Relaxed structures: P63/mmc Ti2AlN(0001) on R-3m CuGaO2(01-12)

7 cells of Ti2AlN(0001) on 3 of CuGaO2(01-12), with [11-20] along [2-1-10]; the film is strained by +3.6% and −4.6% in the plane and +0.4% along its normal. The learned potential PET-MAD placed the film on the substrate, for up to three pairs of terminations. DFT then relaxed up to 6 Å on each side of the interface, with the rest of the substrate held and the rest of the film rigid, and the same atoms of each slab alone.

The interface (14 Al, 27 Cu, 27 Ga, 14 N, 54 O and 28 Ti atoms), relaxed in r2SCAN+rVV10:
164
Lattice="2.96 0 0 0 17.9288 0 0 0 48" pbc="T T F"
O 2.959 1.851 7.046
O 2.959 7.828 7.046
O 2.959 13.804 7.046
Cu 0.001 0.082 7.616
Ga 1.479 2.864 7.633
Cu 0.001 6.058 7.616
Ga 1.479 8.841 7.633
Cu 0.001 12.034 7.616
Ga 1.479 14.817 7.633
O 0.001 4.229 8.001
O 0.001 10.205 8.001
O 0.001 16.181 8.001
O 1.481 2.615 9.551
O 1.481 8.591 9.551
O 1.481 14.567 9.551
Ga 0 3.848 9.985
Ga 0 9.824 9.985
Ga 0 15.801 9.985
Cu 1.483 0.838 10.051
Cu 1.483 6.814 10.051
Cu 1.483 12.791 10.051
O 1.481 5.037 10.524
O 1.481 11.013 10.524
O 1.481 16.989 10.524
O 0 3.352 11.923
O 0 9.328 11.923
O 0 15.305 11.923
Cu 0 1.578 12.453
Ga 1.48 4.566 12.453
Cu 0 7.554 12.453
Ga 1.48 10.542 12.453
Cu 0 13.531 12.453
Ga 1.48 16.519 12.453
O 0 5.78 12.982
O 0 11.757 12.982
O 0 17.733 12.982
O 1.48 4.085 14.38
O 1.48 10.061 14.38
O 1.48 16.038 14.38
Cu 1.48 2.311 14.909
Ga 0 5.299 14.909
Cu 1.48 8.287 14.909
Ga 0 11.276 14.909
Cu 1.48 14.264 14.909
Ga 0 17.252 14.909
O 1.48 0.537 15.439
O 1.48 6.513 15.439
O 1.48 12.49 15.439
O 0 4.818 16.836
O 0 10.794 16.836
O 0 16.771 16.836
Ga 1.48 0.056 17.366
Cu 0 3.044 17.366
Ga 1.48 6.032 17.366
Cu 0 9.021 17.366
Ga 1.48 12.009 17.366
Cu 0 14.997 17.366
O 0 1.27 17.895
O 0 7.247 17.895
O 0 13.223 17.895
O 1.48 5.551 19.293
O 1.48 11.527 19.293
O 1.48 17.504 19.293
Ga 0 0.789 19.822
Cu 1.48 3.777 19.822
Ga 0 6.765 19.822
Cu 1.48 9.754 19.822
Ga 0 12.742 19.822
Cu 1.48 15.73 19.822
O 1.48 2.003 20.351
O 1.48 7.979 20.351
O 1.48 13.956 20.351
O 0 0.308 21.749
O 0 6.284 21.749
O 0 12.26 21.749
Ga 1.48 1.522 22.278
Cu 0 4.51 22.278
Ga 1.48 7.498 22.278
Cu 0 10.486 22.278
Ga 1.48 13.475 22.278
Cu 0 16.463 22.278
O 0.001 2.756 22.83
O 0.018 8.693 22.786
O 2.943 14.695 22.773
O 1.48 1.061 24.163
O 1.436 13.025 24.172
O 1.529 6.987 24.265
Ga 0.005 2.279 24.743
Ga 0.068 8.252 24.727
Cu 1.479 11.255 24.667
Ga 2.902 14.249 24.707
Cu 1.433 17.211 24.675
Cu 1.507 5.229 24.916
O 1.556 9.477 25.098
O 1.409 15.454 25.173
O 1.49 3.433 25.464
O 0.013 1.474 26.51
O 2.861 13.763 26.57
O 0.166 8.105 26.701
Cu 2.718 11.717 26.792
Cu 2.895 17.314 26.769
Ga 1.676 9.419 27.163
Ga 1.49 2.439 27.302
Ga 1.374 14.901 27.25
Cu 0.143 6.446 27.464
O 0.126 4.93 28.498
O 0.615 11.986 28.542
O 2.66 17.781 28.646
Ti 0.356 8.331 29.65
Ti 2.067 10.92 29.557
Ti 2.498 15.999 29.6
Ti 1.206 0.606 29.727
Ti 2.953 3.244 29.677
Ti 1.639 5.731 29.676
Ti 0.791 13.433 29.767
N 0.225 6.638 30.832
N 1.909 9.173 30.804
N 1.077 16.856 30.84
N 2.764 1.522 30.865
N 1.505 4.066 30.856
N 2.336 14.299 30.882
N 0.674 11.737 30.961
Ti 1.345 2.361 32.022
Ti 0.077 4.922 32.013
Ti 1.766 7.477 31.998
Ti 0.499 10.027 31.979
Ti 0.914 15.175 32.008
Ti 2.617 17.725 32.025
Ti 2.204 12.604 32.06
Al 1.143 0.655 34.257
Al 2.834 3.217 34.257
Al 1.565 5.778 34.257
Al 0.297 8.339 34.257
Al 1.988 10.9 34.257
Al 0.72 13.462 34.257
Al 2.411 16.023 34.257
Ti 1.315 2.359 36.47
Ti 0.046 4.92 36.47
Ti 1.738 7.481 36.47
Ti 0.469 10.043 36.47
Ti 2.161 12.604 36.47
Ti 0.892 15.165 36.47
Ti 2.583 17.727 36.47
N 2.737 1.507 37.638
N 1.468 4.068 37.638
N 0.2 6.629 37.638
N 1.891 9.191 37.638
N 0.623 11.752 37.638
N 2.314 14.313 37.638
N 1.045 16.874 37.638
Ti 1.198 0.652 38.808
Ti 2.89 3.213 38.808
Ti 1.621 5.774 38.808
Ti 0.353 8.335 38.808
Ti 2.044 10.897 38.808
Ti 0.776 13.458 38.808
Ti 2.467 16.019 38.808
Al 1.397 2.369 41.046
Al 0.129 4.93 41.046
Al 1.82 7.492 41.046
Al 0.551 10.053 41.046
Al 2.243 12.614 41.046
Al 0.974 15.175 41.046
Al 2.666 17.736 41.046

The strained slab of P63/mmc Ti2AlN(0001) alone (14 Al, 14 N and 28 Ti atoms), relaxed in r2SCAN+rVV10:
56
Lattice="2.96 0 0 0 17.9288 0 0 0 25.6" pbc="T T F"
Ti 1.253 0.63 7.128
Ti 2.944 3.191 7.128
Ti 1.676 5.753 7.128
Ti 0.407 8.314 7.128
Ti 2.099 10.875 7.128
Ti 0.83 13.436 7.128
Ti 2.521 15.998 7.128
N 2.795 1.492 8.267
N 1.526 4.053 8.267
N 0.258 6.614 8.267
N 1.949 9.176 8.267
N 0.681 11.737 8.267
N 2.372 14.298 8.267
N 1.103 16.86 8.267
Ti 1.381 2.352 9.436
Ti 0.113 4.913 9.436
Ti 1.804 7.474 9.436
Ti 0.536 10.036 9.436
Ti 2.227 12.597 9.436
Ti 0.959 15.158 9.436
Ti 2.65 17.719 9.436
Al 1.183 0.649 11.678
Al 2.874 3.21 11.678
Al 1.605 5.771 11.678
Al 0.337 8.333 11.678
Al 2.028 10.894 11.678
Al 0.76 13.455 11.678
Al 2.451 16.017 11.678
Ti 1.355 2.353 13.89
Ti 0.086 4.914 13.89
Ti 1.778 7.475 13.89
Ti 0.509 10.036 13.89
Ti 2.201 12.598 13.89
Ti 0.932 15.159 13.89
Ti 2.623 17.72 13.89
N 2.777 1.5 15.059
N 1.508 4.062 15.059
N 0.24 6.623 15.059
N 1.931 9.184 15.059
N 0.662 11.745 15.059
N 2.354 14.307 15.059
N 1.085 16.868 15.059
Ti 1.238 0.645 16.229
Ti 2.93 3.206 16.229
Ti 1.661 5.768 16.229
Ti 0.393 8.329 16.229
Ti 2.084 10.89 16.229
Ti 0.816 13.451 16.229
Ti 2.507 16.013 16.229
Al 1.437 2.363 18.466
Al 0.169 4.924 18.466
Al 1.86 7.485 18.466
Al 0.591 10.046 18.466
Al 2.283 12.608 18.466
Al 1.014 15.169 18.466
Al 2.706 17.73 18.466
